Relaxed crystal structures

KCuCr2O8 (C2/m), relaxed in r2SCAN+U:
{"group": "C2/m", "cell": {"a": 8.355, "b": 5.436, "c": 7.653, "beta": 96.47}, "sites": [["K", "2a", 0, 0, 0], ["Cu", "2c", 0, 0, 0.5], ["Cr", "4i", 0.3811, 0, 0.6994], ["O", "4i", 0.2327, 0, 0.5402], ["O", "4i", 0.3179, 0, 0.8888], ["O", "8j", 0.0065, 0.249, 0.3162]]}

K2CrReO6 (Fm-3m), relaxed in HSE06:
{"group": "Fm-3m", "cell": {"a": 7.736}, "sites": [["K", "8c", 0.25, 0.25, 0.25], ["Cr", "4a", 0, 0, 0], ["Re", "4b", 0.5, 0.5, 0.5], ["O", "24e", 0.2587, 0, 0]]}

K2CrTcO6 (Fm-3m), relaxed in r2SCAN+U:
{"group": "Fm-3m", "cell": {"a": 7.714}, "sites": [["K", "8c", 0.25, 0.25, 0.25], ["Cr", "4a", 0, 0, 0], ["Tc", "4b", 0.5, 0.5, 0.5], ["O", "24e", 0.2559, 0, 0]]}

KCr3O8 (P-3m1), relaxed in r2SCAN+U:
{"group": "P-3m1", "cell": {"a": 5.396, "c": 7.147}, "sites": [["K", "1b", 0, 0, 0.5], ["Cr", "1a", 0, 0, 0], ["Cr", "2d", "1/3", "2/3", 0.237], ["O", "2d", "1/3", "2/3", 0.4604], ["O", "6i", 0.1658, 0.3316, 0.1633]]}

K2CrReO6 (R3), relaxed in r2SCAN+U:
{"group": "R3", "cell": {"a": 5.279, "c": 17.773}, "sites": [["K", "3a", 0, 0, 0.352], ["K", "3a", 0, 0, 0.6319], ["Re", "3a", 0, 0, 0.1554], ["Cr", "3a", 0, 0, 0.827], ["O", "9b", 0.3146, 0.0616, 0.2186], ["O", "9b", 0.6553, 0.9193, 0.763]]}
